Relaxed point defects in ZnScAlO4 (Cmcm)

Each is one defect in a periodic cell, named by the atoms that it adds and removes. Nearby atoms may have rearranged, and its site needn't be the most stable one. Unless it was free, the lattice is the bulk crystal's, which may come from another functional.

One O vacancy (Al12O47Sc12Zn12, charge +2), loosely relaxed in r2SCAN:
83
Lattice="8.5145 -4.3667 0 0 8.7333 6.2738 0 -8.7333 6.2738" pbc="T T T"
O 4.304 -4.306 1.57
O 7.038 -4.296 1.568
Al 5.654 -3.157 1.566
Zn 2.83 -1.505 1.57
O 1.426 0.046 1.566
O 2.947 2.351 2.915
O 0.046 -2.103 3.011
O 5.756 -2.094 2.95
Sc 2.836 -4.4 3.103
Sc 8.503 -4.407 3.137
Sc 5.637 -0.052 3.15
O 0.075 2.09 3.218
O 2.916 -2.329 3.292
O 5.723 -6.694 3.359
Al 5.778 3.031 4.626
Zn 0.016 5.831 4.617
Zn 2.849 -7.27 4.712
O 1.416 -4.495 4.748
O 4.385 -4.538 4.724
O 7.092 -4.49 4.711
Zn 5.792 -2.914 4.69
Al 2.85 -1.285 4.685
O 1.504 -0.099 4.661
O 4.222 -0.117 4.691
O 7.155 -0.135 4.654
Zn 2.85 1.468 4.681
Al 0.03 3.085 4.661
O 1.417 4.242 4.657
O 4.382 4.2 4.687
O 7.155 -8.871 4.753
Al 0.029 -5.653 4.752
Al 5.782 -5.704 4.795
Zn 0.022 -2.906 4.77
Sc 2.98 -4.282 6.112
O 2.807 -2.282 6.121
O 5.721 2.044 6.064
O 0.025 2.108 6.104
O 2.914 6.407 6.12
O 0.075 -6.641 6.199
Sc 5.637 -8.791 6.258
Sc 0.071 0.039 6.265
Sc 5.705 -0.037 6.279
Sc 2.837 4.334 6.307
Sc 8.503 4.325 6.27
O 5.866 -6.614 6.358
O 8.502 -6.38 6.45
O 5.705 -2.125 6.418
O 2.877 2.287 6.4
O 0.047 6.627 6.38
O 5.756 -10.831 6.453
O 2.954 -6.389 6.478
Zn 8.036 -10.224 7.846
O 4.148 -8.583 7.839
O 7.05 -8.532 7.839
Al 2.689 -7.488 7.835
Al 7.413 -6.716 7.826
O 7.097 -4.35 7.837
O 4.205 -4.142 7.839
Al 5.745 -3.15 7.838
Zn 2.716 -1.461 7.84
Zn 8.513 -1.47 7.845
O 4.249 0.116 7.841
O 7.162 0.123 7.84
O 1.507 0.166 7.839
Al 2.898 1.295 7.836
Zn 5.695 2.814 7.849
O 1.395 4.484 7.841
Al 0.019 5.657 7.834
Zn 4.745 -6.013 7.851
O 8.495 -6.38 9.21
O 5.853 -6.62 9.346
O 5.705 -2.125 9.259
O 2.878 2.289 9.271
Sc 0.067 0.036 9.412
Sc 5.707 -0.039 9.403
Sc 2.981 -4.279 9.568
O 2.804 -2.28 9.56
O 0.025 2.103 9.583
O 7.091 -4.49 10.971
Zn 5.793 -2.913 10.986
Al 2.849 -1.286 10.999
O 1.502 -0.102 11.017
O 4.222 -0.119 10.99

One O vacancy (Al12O47Sc12Zn12, charge +1, atomic moments summing to 0.5 μB), loosely relaxed in r2SCAN:
83
Lattice="8.5145 -4.3667 0 0 8.7333 6.2738 0 -8.7333 6.2738" pbc="T T T"
O 4.326 -4.288 1.568
O 7.048 -4.311 1.568
Al 5.704 -3.133 1.567
Zn 2.834 -1.525 1.567
O 1.432 0.041 1.567
O 2.992 2.288 2.932
O 0.037 -2.085 3.012
O 5.71 -2.124 2.988
Sc 2.862 -4.396 3.127
Sc 8.495 -4.37 3.136
Sc 5.67 -0.098 3.135
O 0.077 2.102 3.213
O 2.894 -2.33 3.295
O 5.706 -6.686 3.365
Al 5.753 3.029 4.601
O 4.34 4.175 4.633
Zn 0.009 5.843 4.628
O 7.151 -8.865 4.741
Zn 2.863 -7.276 4.708
Al 0.014 -5.659 4.743
O 1.393 -4.494 4.724
O 7.07 -4.49 4.713
Zn 5.706 -2.945 4.715
Al 2.845 -1.288 4.688
O 1.501 -0.101 4.671
O 4.227 -0.13 4.689
O 7.153 -0.128 4.664
Zn 2.865 1.457 4.696
Al 0.015 3.078 4.664
O 1.393 4.243 4.681
Al 5.755 -5.705 4.814
O 4.342 -4.559 4.776
Zn 0.009 -2.896 4.766
O 2.806 -2.289 6.117
O 0.021 2.111 6.111
O 5.705 2.052 6.054
O 2.895 6.405 6.113
O 0.077 -6.631 6.195
Sc 2.847 -4.31 6.204
Sc 5.668 -8.834 6.272
Sc 0.048 0.046 6.264
Sc 5.702 -0.031 6.278
Sc 2.862 4.338 6.281
Sc 8.496 4.362 6.272
O 5.711 -10.858 6.42
O 5.877 -6.633 6.364
O 5.704 -2.107 6.422
O 2.871 2.287 6.41
O 0.038 6.646 6.385
O 2.994 -6.447 6.471
O 8.496 -6.372 6.452
O 4.169 -8.636 7.839
O 7.08 -8.558 7.839
Al 2.726 -7.524 7.839
Al 7.419 -6.752 7.83
Zn 4.757 -6.005 7.848
Zn 0.07 -5.553 7.841
O 7.101 -4.312 7.839
O 4.221 -4.143 7.84
Al 5.732 -3.135 7.839
Zn 2.677 -1.484 7.839
O 4.247 0.122 7.84
O 7.165 0.143 7.839
O 1.499 0.162 7.839
Al 2.89 1.289 7.839
Zn 5.696 2.826 7.847
Zn 0.019 2.924 7.841
O 1.411 4.497 7.84
Al 0.032 5.671 7.836
O 8.492 -6.372 9.212
O 5.871 -6.637 9.332
O 5.703 -2.109 9.258
O 2.871 2.288 9.268
Sc 0.046 0.044 9.414
Sc 5.701 -0.033 9.402
Sc 2.848 -4.308 9.477
O 2.806 -2.288 9.562
O 0.02 2.108 9.569
O 7.07 -4.489 10.968
Zn 5.706 -2.946 10.966
Al 2.845 -1.288 10.992
O 1.5 -0.102 11.007
O 4.227 -0.13 10.991

One Zn vacancy (Al12O48Sc12Zn11, charge -1, atomic moments summing to 0.9 μB), loosely relaxed in r2SCAN:
83
Lattice="8.5145 -4.3667 0 0 8.7333 6.2738 0 -8.7333 6.2738" pbc="T T T"
O 7.044 -4.267 1.568
O 4.332 -4.212 1.566
Al 5.736 -3.053 1.568
Zn 2.845 -1.437 1.57
O 1.464 0.1 1.567
O 0.008 -2.076 2.996
O 5.703 -2.074 3.008
O 2.79 2.284 3.013
Sc 2.851 -4.359 3.135
Sc 0.003 0.031 3.12
Sc 5.706 0.017 3.112
O 5.67 -6.667 3.272
O 2.864 -2.291 3.274
O 0.002 2.001 3.378
Al 8.513 -10.023 4.691
O 7.144 -8.854 4.694
Zn 2.822 -7.292 4.685
Al 5.659 -5.661 4.69
O 1.369 -4.487 4.687
O 4.302 -4.488 4.69
O 7.039 -4.514 4.715
Zn -0.001 -2.9 4.709
Zn 5.695 -2.93 4.714
Al 2.856 -1.292 4.699
O 1.477 -0.146 4.717
O 4.214 -0.12 4.707
O 7.146 -0.125 4.715
Zn 2.819 1.439 4.723
Zn 8.513 1.46 4.698
Al 0.003 3.072 4.723
Al 5.66 3.075 4.718
O 1.371 4.245 4.722
O 4.304 4.247 4.717
O 8.502 -11.091 6.039
O 5.618 -6.649 6.111
O 2.873 -2.292 6.112
O 5.674 2.067 6.137
O 2.862 6.446 6.136
O 0.013 2.071 6.159
Sc 0.001 -8.697 6.29
Sc 5.703 -8.712 6.296
Sc 2.798 -4.356 6.295
Sc 8.513 -4.384 6.273
Sc 5.673 -0.007 6.271
Sc 2.853 4.374 6.273
O 5.702 -10.808 6.399
O 8.507 -6.452 6.431
O 2.787 -6.45 6.395
O 5.695 -2.077 6.421
O 2.849 2.299 6.425
O 0.01 6.658 6.408
O 4.173 -8.587 7.841
O 7.02 -8.466 7.839
Al 8.509 -7.519 7.841
Al 2.777 -7.424 7.84
Zn 5.706 -5.85 7.842
O 4.318 -4.263 7.841
O 7.046 -4.252 7.842
O 1.481 -4.103 7.841
Al 5.675 -3.088 7.84
Zn 2.788 -1.491 7.841
O 1.474 0.116 7.843
O 4.203 0.114 7.841
O 7.147 0.138 7.841
Al 2.841 1.284 7.841
Zn 0.005 2.933 7.845
Zn 5.677 2.921 7.842
O 1.38 4.508 7.84
Al 0.006 5.672 7.84
O 8.504 -6.453 9.253
O 5.687 -2.076 9.259
O 2.841 2.3 9.255
Sc 2.798 -4.355 9.387
Sc 8.512 -4.382 9.411
Sc 5.672 -0.003 9.41
O 0.004 2.07 9.532
O 5.623 -6.65 9.572
O 2.869 -2.29 9.572
O 7.04 -4.511 10.97
Zn 5.697 -2.928 10.965
Al 2.853 -1.289 10.985
O 1.473 -0.142 10.969
O 4.212 -0.12 10.974

One Sc vacancy (Al12O48Sc11Zn12, charge -2, atomic moments summing to 0.9 μB), relaxed in r2SCAN:
83
Lattice="8.5145 -4.3667 0 0 8.7333 6.2738 0 -8.7333 6.2738" pbc="T T T"
O 4.238 -4.213 1.545
Al 5.633 -3.073 1.584
Zn 2.72 -1.437 1.566
O 6.907 -4.245 1.751
O 1.591 0.13 1.752
O 8.507 -6.468 2.982
Sc 8.507 -4.376 2.96
O 5.623 -2.047 2.997
O 2.87 2.321 2.996
Sc 2.854 -4.372 3.131
Sc 5.661 0.003 3.126
O 5.66 -6.668 3.277
O 2.832 -2.308 3.287
O 8.506 -2.294 3.295
O 7.152 -8.806 4.677
Zn 2.743 -7.293 4.718
Al 5.681 -5.662 4.698
Al 0.001 -5.605 4.687
O 1.385 -4.461 4.703
O 4.31 -4.494 4.709
O 7.047 -4.506 4.725
Zn 0.016 -2.872 4.706
Zn 5.735 -2.932 4.688
Al 2.827 -1.295 4.702
Al 8.502 -1.28 4.699
O 1.457 -0.145 4.725
O 4.195 -0.126 4.708
O 7.126 -0.134 4.701
Zn 2.763 1.432 4.683
Zn 8.504 1.503 4.691
Al 5.642 3.071 4.691
O 1.36 4.236 4.689
O 4.251 4.217 4.734
O 8.448 -10.894 6.136
O 5.674 -6.645 6.139
O 2.838 -2.29 6.138
O 8.51 -2.285 6.116
O 5.702 2.064 6.124
O 2.835 6.442 6.133
Sc 5.697 -8.711 6.272
Sc 2.848 -4.357 6.279
Sc 8.513 -4.366 6.273
Sc 5.662 -0.009 6.267
Sc 2.816 4.345 6.275
O 5.678 -10.808 6.414
O 2.809 -6.43 6.422
O 0.001 -2.08 6.43
O 5.673 -2.075 6.408
O 2.838 2.28 6.407
O 0.065 6.528 6.411
O 4.262 -8.582 7.812
O 1.386 -4.231 7.846
O 4.317 -4.239 7.838
O 7.054 -4.22 7.822
Al 0.009 -3.085 7.848
Al 5.685 -3.07 7.844
Zn 8.496 -1.493 7.84
O 1.466 0.141 7.821
O 4.201 0.129 7.838
O 7.127 0.097 7.843
Al 2.831 1.297 7.849
Zn 5.768 2.928 7.828
O 7.151 -8.6 7.858
Al 2.87 -7.436 7.855
Zn 0.007 -5.868 7.857
Zn 5.749 -5.798 7.863
Zn 2.777 -1.433 7.858
Al 8.512 1.24 7.859
O 1.36 4.441 7.869
O 0.006 -2.071 9.252
O 5.679 -2.057 9.26
O 2.852 2.302 9.269
Sc 2.851 -4.368 9.42
Sc 5.658 0.007 9.416
O 2.888 -2.318 9.549
O 5.642 -6.686 9.551
Sc 0.006 0.012 9.585
O 0.005 2.103 9.564
O 6.921 -4.495 10.794
O 1.605 -0.12 10.795
Zn 5.794 -2.928 10.98
Al 2.879 -1.292 10.963
O 4.274 -0.152 11.001

One Al vacancy (Al11O48Sc12Zn12, charge -3), relaxed in r2SCAN:
83
Lattice="8.5145 -4.3667 0 0 8.7333 6.2738 0 -8.7333 6.2738" pbc="T T T"
O 7.036 -4.251 1.568
O 4.301 -4.241 1.569
Al 5.68 -3.075 1.568
Zn 2.823 -1.442 1.57
O 1.459 0.152 1.568
O 5.64 -2.096 3.002
O 0.014 -2.047 3.011
O 2.858 2.263 3.028
Sc 8.512 -4.314 3.129
Sc 5.646 0.007 3.13
Sc 2.834 -4.365 3.157
O 8.499 -2.241 3.232
O 5.702 -6.645 3.311
O 2.831 -2.284 3.294
Zn 0.013 5.861 4.622
O 7.146 -8.836 4.717
Zn 2.862 -7.284 4.678
Al 0.002 -5.616 4.749
O 1.374 -4.472 4.699
O 4.332 -4.514 4.689
O 7.048 -4.453 4.695
Zn 5.66 -2.912 4.714
O 4.183 -0.153 4.746
O 1.466 -0.09 4.685
O 7.146 -0.103 4.693
Zn 2.863 1.45 4.732
Al 0.003 3.118 4.664
Al 5.715 3.063 4.651
O 4.333 4.219 4.722
O 1.375 4.261 4.712
Al 5.714 -5.671 4.759
Zn 0.012 -2.871 4.788
Al 2.799 -1.308 4.755
O 2.707 -2.326 6.141
O 5.702 2.09 6.1
O 0.014 2.153 6.105
O 2.831 6.45 6.119
O 8.498 -10.973 6.182
O 5.767 -6.686 6.158
Sc 8.512 -13.047 6.282
Sc 5.647 -8.726 6.282
Sc 2.903 -4.37 6.321
Sc 5.666 -0.004 6.288
Sc 0.004 0.091 6.278
Sc 2.835 4.368 6.254
O 5.641 -10.831 6.407
O 2.859 -6.47 6.382
O 8.5 -6.297 6.445
O 5.689 -2.078 6.421
O 2.844 2.294 6.442
O 0.015 6.685 6.4
Zn 8.501 -9.878 7.844
O 6.947 -8.669 7.844
O 4.157 -8.633 7.843
Al 2.851 -7.408 7.842
Zn 6.954 -6.485 7.842
O 1.533 -4.314 7.844
O 4.262 -4.175 7.841
O 7.11 -4.153 7.843
Al 5.648 -3.116 7.842
Zn 1.518 -2.181 7.842
O 7.175 0.147 7.842
O 1.423 0.198 7.841
O 4.346 0.277 7.842
Al 2.865 1.226 7.842
Zn 0.021 2.941 7.844
Zn 5.615 2.876 7.843
O 1.387 4.533 7.842
Al 0.01 5.7 7.842
O 8.5 -6.298 9.238
O 2.842 2.295 9.242
O 5.688 -2.078 9.263
Sc 2.905 -4.372 9.364
Sc 5.666 -0.004 9.397
Sc 0.005 0.09 9.407
O 5.768 -6.687 9.527
O 2.708 -2.328 9.546
O 0.014 2.152 9.582
Al 2.8 -1.31 10.931
O 4.184 -0.153 10.94
O 7.05 -4.455 10.989
Zn 5.662 -2.913 10.969
O 1.466 -0.093 10.998

One Al vacancy (Al11O48Sc12Zn12, charge -2, atomic moments summing to 0.9 μB), relaxed in r2SCAN:
83
Lattice="8.5145 -4.3667 0 0 8.7333 6.2738 0 -8.7333 6.2738" pbc="T T T"
O 7.036 -4.261 1.568
O 4.301 -4.246 1.569
Al 5.682 -3.086 1.567
Zn 2.826 -1.458 1.568
O 1.47 0.146 1.569
O 5.651 -2.102 3
O 0.014 -2.046 3.017
O 2.894 2.254 3.03
Sc 8.513 -4.314 3.122
Sc 5.648 -0.021 3.125
Sc 2.836 -4.367 3.156
O 8.512 -2.244 3.231
O 5.696 -6.644 3.326
O 2.835 -2.285 3.305
Al 5.722 3.072 4.648
Zn 0.009 5.85 4.633
O 7.144 -8.83 4.724
Zn 2.859 -7.283 4.671
O 1.374 -4.468 4.705
O 4.334 -4.51 4.701
O 7.061 -4.454 4.707
Zn 5.659 -2.912 4.713
O 4.182 -0.153 4.742
O 1.453 -0.089 4.699
O 7.145 -0.099 4.688
Zn 2.858 1.45 4.739
Al 0.002 3.122 4.656
O 4.334 4.221 4.71
O 1.376 4.263 4.706
Al 5.721 -5.661 4.765
Al 0.001 -5.61 4.757
Zn 0.009 -2.881 4.777
Al 2.791 -1.298 4.754
O 5.696 2.09 6.088
O 0.002 2.164 6.108
O 2.836 6.449 6.106
O 8.513 -10.977 6.181
O 5.821 -6.666 6.184
O 2.653 -2.303 6.163
Sc 5.647 -8.752 6.285
Sc 0.001 -8.681 6.288
Sc 2.898 -4.39 6.323
Sc 8.512 -4.225 6.273
Sc 5.663 -0.002 6.29
Sc 2.837 4.366 6.255
O 5.652 -10.834 6.41
O 2.893 -6.479 6.38
O 5.671 -2.081 6.419
O 2.826 2.292 6.445
O 0.017 6.686 6.392
O 8.502 -6.333 6.481
Zn 8.5 -9.885 7.843
O 6.95 -8.665 7.843
O 4.166 -8.643 7.843
Al 2.861 -7.419 7.842
Zn 6.967 -6.49 7.843
O 1.532 -4.318 7.843
O 4.252 -4.17 7.84
O 7.108 -4.162 7.843
Al 5.642 -3.117 7.843
Zn 1.526 -2.166 7.844
O 1.415 0.175 7.842
O 7.172 0.156 7.842
O 4.342 0.279 7.842
Al 2.857 1.221 7.843
Zn 5.614 2.863 7.843
Zn 0.018 2.965 7.843
O 1.386 4.54 7.843
Al 0.01 5.709 7.842
O 8.503 -6.331 9.204
O 2.823 2.293 9.24
O 5.669 -2.08 9.267
Sc 2.901 -4.391 9.361
Sc 8.513 -4.223 9.412
Sc 5.663 -0.002 9.395
O 5.825 -6.669 9.503
O 2.656 -2.307 9.524
O 0 2.165 9.579
Al 2.793 -1.299 10.93
O 4.182 -0.151 10.943
O 7.062 -4.455 10.978
Zn 5.661 -2.913 10.972
O 1.454 -0.091 10.984

One interstitial O atom (Al12O49Sc12Zn12, charge -2), loosely relaxed in r2SCAN:
85
Lattice="8.5145 -4.3667 0 0 8.7333 6.2738 0 -8.7333 6.2738" pbc="T T T"
Sc 8.461 -4.352 0.011
O 4.269 -4.271 1.522
Al 5.639 -3.123 1.517
O 7.021 -4.269 1.586
Zn 2.797 -1.423 1.614
O 1.46 0.161 1.566
O 5.653 -2.063 2.906
O 2.812 2.322 2.949
O 0 -2.093 2.98
Sc 2.737 -4.378 3.126
Sc 5.665 -0.004 3.127
Sc 8.487 -4.387 3.151
O 2.798 -2.288 3.282
O 8.489 -2.306 3.336
O 5.666 -6.655 3.397
O 4.271 -4.466 4.382
Zn 5.657 -2.946 4.635
O 7.167 -8.955 4.678
Zn 2.911 -7.265 4.661
Zn 8.425 -7.308 4.709
O 1.383 -4.491 4.731
O 7.098 -4.497 4.674
Al 2.818 -1.287 4.699
O 1.463 -0.112 4.693
O 4.19 -0.111 4.672
O 7.11 -0.116 4.698
Zn 2.809 1.464 4.651
Al 5.646 3.074 4.699
O 4.272 4.233 4.699
Zn 0.001 5.826 4.679
Al 0.062 -5.686 4.752
Al 8.457 -1.305 4.759
O 1.299 4.229 4.771
Al 5.637 -5.594 4.905
O 5.864 -6.949 6.032
O 2.841 -2.272 6.104
O 5.654 2.097 6.15
O 0.01 -6.666 6.187
O 8.505 -2.296 6.179
O 2.818 6.428 6.214
O 5.677 -10.938 6.317
Sc 5.692 -8.874 6.275
Sc 3.118 -4.334 6.294
O 5.723 -2.017 6.324
Sc 0.018 -0.001 6.3
Sc 5.644 0.005 6.272
Sc 2.826 4.338 6.286
O 2.924 -6.434 6.377
O 8.511 -6.442 6.417
O 2.829 2.252 6.388
O 8.509 2.304 6.397
O 5.209 -4.647 6.502
Al 5.633 -3.207 7.654
O 4.196 -8.619 7.832
Al 2.85 -7.42 7.805
Zn 5.924 -5.968 7.753
O 1.341 -4.278 7.832
Al 0.011 -3.107 7.815
O 1.478 0.076 7.843
O 7.114 0.16 7.831
Al 2.816 1.239 7.81
Al 8.499 1.295 7.815
O 1.311 4.466 7.805
O 7.143 -8.649 7.854
Zn 0.041 -5.833 7.897
O 7.176 -4.187 7.936
Zn 3.032 -1.636 7.929
Zn 8.38 -1.485 7.906
O 4.205 0.095 7.85
Zn 5.595 2.872 7.937
O 3.942 -3.633 8.116
O 5.763 -2.057 9.108
O 8.403 -6.465 9.232
O 2.829 2.265 9.211
Sc 2.712 -4.325 9.449
Sc 0.062 -0.021 9.421
Sc 5.684 0.004 9.433
O 5.635 -6.648 9.522
O 0.063 2.046 9.609
O 2.563 -2.242 9.713
Zn 5.675 -2.924 10.804
O 7.036 -4.516 10.97
O 4.199 -0.19 10.984
Al 2.781 -1.271 11.095
O 1.464 -0.063 11.077

One interstitial O atom (Al12O49Sc12Zn12, charge -1, atomic moments summing to 0.9 μB), relaxed in r2SCAN:
85
Lattice="8.5145 -4.3667 0 0 8.7333 6.2738 0 -8.7333 6.2738" pbc="T T T"
Sc 8.478 -4.359 0.013
O 4.28 -4.262 1.533
Al 5.646 -3.104 1.533
O 7.025 -4.257 1.583
Zn 2.804 -1.43 1.58
O 1.457 0.152 1.577
O 5.661 -2.069 2.936
O 8.513 -6.453 3.001
O 2.828 2.317 2.956
Sc 2.772 -4.378 3.124
Sc 5.655 -0.01 3.125
Sc 8.482 -4.386 3.151
O 5.68 -6.676 3.29
O 2.818 -2.295 3.262
O 8.496 -2.31 3.332
O 4.289 -4.501 4.464
O 7.166 -8.928 4.684
Zn 2.875 -7.279 4.661
Zn 8.466 -7.309 4.721
Al 0.046 -5.684 4.743
Al 5.649 -5.661 4.745
O 1.382 -4.494 4.724
O 7.049 -4.506 4.72
Zn 5.635 -2.941 4.658
Al 2.816 -1.293 4.68
O 1.457 -0.12 4.688
O 4.187 -0.12 4.671
O 7.113 -0.127 4.694
Zn 2.818 1.452 4.664
Zn 8.458 1.457 4.71
Al 5.65 3.075 4.678
O 4.271 4.23 4.696
Al 8.46 -1.312 4.757
O 1.3 4.232 4.771
O 5.825 -6.858 6.01
O 2.826 -2.284 6.09
O 5.662 2.081 6.111
O 8.508 -11.037 6.175
O 8.513 -2.303 6.179
O 2.82 6.423 6.174
O 5.668 -10.891 6.348
Sc 5.685 -8.831 6.254
Sc 2.986 -4.349 6.287
O 5.725 -2.031 6.342
Sc 0.028 -0.002 6.298
Sc 5.654 0.001 6.263
Sc 2.829 4.347 6.295
O 2.866 -6.444 6.372
O 8.51 -6.445 6.435
O 2.834 2.263 6.391
O 8.504 2.304 6.42
O 5.015 -4.63 6.742
Al 5.684 -3.136 7.72
O 4.199 -8.612 7.82
O 7.136 -8.63 7.843
Al 2.844 -7.423 7.806
Zn 5.985 -5.982 7.764
O 1.343 -4.29 7.837
Al 0.015 -3.109 7.835
O 1.5 0.074 7.843
O 4.215 0.099 7.834
O 7.13 0.142 7.824
Al 2.837 1.256 7.815
Al 8.502 1.295 7.837
O 1.331 4.475 7.824
Zn 0 -5.843 7.888
O 7.171 -4.203 7.911
Zn 2.931 -1.553 7.875
Zn 8.447 -1.472 7.902
Zn 5.624 2.888 7.857
O 3.974 -3.624 8.12
O 5.784 -2.062 9.166
O 2.839 2.275 9.219
O 8.451 -6.469 9.256
Sc 0.055 -0.016 9.423
Sc 5.692 -0.014 9.41
O 5.661 -6.66 9.517
Sc 2.688 -4.363 9.482
O 2.664 -2.27 9.645
O 0.071 2.044 9.602
Zn 5.674 -2.926 10.862
O 7.039 -4.512 10.969
Al 2.805 -1.287 11.047
O 4.204 -0.173 10.968
O 1.466 -0.1 11.047

One interstitial Zn atom (Al12O48Sc12Zn13, charge +2), loosely relaxed in r2SCAN:
85
Lattice="8.5145 -4.3667 0 0 8.7333 6.2738 0 -8.7333 6.2738" pbc="T T T"
O 4.321 -4.238 1.564
O 7.069 -4.244 1.563
Al 5.698 -3.08 1.562
Zn 2.827 -1.512 1.563
O 1.467 0.092 1.564
O 0.02 -2.08 3.008
O 5.685 -2.104 3.006
O 2.869 2.271 2.982
Sc 2.875 -4.369 3.137
Sc 5.618 -0.059 3.141
Sc 0.007 -0.02 3.128
O 5.705 -6.622 3.288
O 2.857 -2.299 3.33
O 0.039 2.043 3.292
O 7.174 -8.85 4.733
Zn 2.856 -7.296 4.693
Al 0.021 -5.657 4.716
Al 5.69 -5.658 4.734
O 1.395 -4.49 4.722
O 4.316 -4.49 4.749
O 7.049 -4.482 4.73
Zn 0.044 -2.91 4.721
Zn 5.663 -2.907 4.725
O 1.476 -0.148 4.737
O 7.175 -0.116 4.667
Zn 2.861 1.44 4.71
Al 0.022 3.077 4.685
Al 5.691 3.078 4.669
O 1.396 4.244 4.679
O 4.317 4.245 4.652
Zn 0.043 5.823 4.682
Al 2.854 -1.3 4.759
O 4.233 -0.147 4.764
O 0.04 -6.691 6.11
O 5.723 -6.704 6.128
O 8.472 -2.263 6.133
O 5.706 2.113 6.114
O 2.857 6.436 6.068
Sc 8.502 -4.291 6.228
Sc 5.805 0.105 6.244
Sc 5.62 -8.791 6.26
Sc 2.838 -4.433 6.271
O 2.853 -2.247 6.27
Sc 2.875 4.366 6.264
Sc 0.008 8.713 6.274
O 5.686 -10.839 6.391
O 2.871 -6.465 6.421
O 2.839 2.299 6.409
O 0.022 6.653 6.395
O 0.062 -2.103 6.489
O 5.648 -2.079 6.489
O 4.187 -8.651 7.838
O 7.055 -8.747 7.839
Al 8.329 -7.586 7.838
Al 2.829 -7.48 7.839
Zn 0.014 -5.916 7.838
Zn 5.605 -5.902 7.841
O 7.127 -4.353 7.839
O 1.322 -4.256 7.837
O 4.359 -4.249 7.836
Al 5.846 -3.2 7.837
Zn 1.664 -1.721 7.839
Zn 4.028 -1.655 7.823
O 7.203 0.143 7.837
O 1.439 0.21 7.837
O 4.33 0.248 7.837
Al 2.873 1.298 7.837
Zn 5.683 2.93 7.839
Zn 0.092 2.951 7.839
O 1.42 4.519 7.838
Al 0.051 5.682 7.839
O 0.061 -2.103 9.188
O 5.646 -2.076 9.181
O 2.836 2.298 9.267
Sc 2.839 -4.43 9.404
Sc 8.502 -4.292 9.448
O 2.859 -2.245 9.398
Sc 5.802 0.102 9.431
O 8.471 -2.265 9.544
O 5.723 -6.706 9.552
O 7.05 -4.481 10.945
Zn 5.667 -2.906 10.944
Al 2.857 -1.301 10.911
O 1.478 -0.15 10.938
O 4.234 -0.146 10.913

One interstitial Sc atom (Al12O48Sc13Zn12, charge +3), loosely relaxed in r2SCAN:
85
Lattice="8.5145 -4.3667 0 0 8.7333 6.2738 0 -8.7333 6.2738" pbc="T T T"
O 4.33 -4.208 1.563
O 7.068 -4.187 1.563
Al 5.686 -3.023 1.563
Zn 2.772 -1.509 1.564
O 1.423 0.086 1.564
O 8.431 -6.496 2.975
O 5.639 -2.075 3.028
O 2.807 2.2 3.012
Sc 8.506 -4.413 3.133
Sc 5.582 -0.001 3.128
Sc 2.948 -4.285 3.162
O 5.599 -6.585 3.283
O 2.812 -2.272 3.344
O 8.498 -2.334 3.376
Al 8.461 -10.041 4.607
O 1.349 -4.542 4.623
Al 5.651 3.083 4.636
O 7.135 -8.837 4.724
Zn 2.783 -7.31 4.653
O 7.03 -4.487 4.73
Zn 0.02 -2.932 4.701
Zn 5.691 -2.902 4.746
O 7.135 -0.104 4.678
Zn 2.785 1.428 4.75
Zn 0.022 5.802 4.695
Al 5.651 -5.65 4.764
O 4.286 -4.472 4.778
Al 2.836 -1.298 4.784
Al 8.461 -1.308 4.794
O 1.439 -0.163 4.771
O 4.193 -0.121 4.774
O 1.349 4.191 4.778
O 8.498 -11.067 6.024
O 5.6 2.151 6.12
O 2.811 6.462 6.056
O 5.718 -6.632 6.203
Sc 8.444 -4.385 6.246
Sc 5.744 0.144 6.219
Sc 2.949 4.449 6.238
Sc 5.58 -8.737 6.273
Sc 2.703 -4.537 6.258
O 2.878 -2.292 6.268
Sc 8.507 4.32 6.266
O 5.64 -10.811 6.371
O 2.808 -6.535 6.39
O 8.384 -2.202 6.376
O 8.432 2.236 6.423
O 0.06 -2.12 6.486
O 5.807 -2 6.482
O 2.76 2.253 6.501
Zn 8.425 -10.342 7.836
O 7.012 -8.769 7.837
O 4.151 -8.68 7.838
Al 8.28 -7.597 7.836
Al 2.812 -7.506 7.838
Zn 5.633 -5.537 7.835
O 1.226 -4.313 7.837
O 4.054 -4.313 7.837
O 7.144 -4.086 7.836
Sc 4.319 -2.294 7.838
Al 7.094 -2.169 7.838
Zn 1.726 -1.75 7.83
O 7.177 -0.055 7.838
O 4.33 -0.014 7.838
O 1.445 0.165 7.836
Al 2.99 1.101 7.838
Al 8.507 1.197 7.837
Zn 1.137 2.726 7.841
Zn 5.729 2.991 7.84
O 1.512 4.618 7.837
O 0.06 -2.119 9.185
O 5.805 -2.001 9.193
O 2.76 2.252 9.177
O 8.383 -2.204 9.3
Sc 2.701 -4.536 9.416
Sc 8.445 -4.386 9.426
O 2.876 -2.292 9.401
O 5.719 -6.63 9.469
Sc 5.745 0.142 9.457
O 4.285 -4.473 10.895
O 7.031 -4.49 10.943
Zn 5.693 -2.907 10.927
Al 2.836 -1.3 10.887
O 1.438 -0.166 10.902
O 4.193 -0.123 10.9
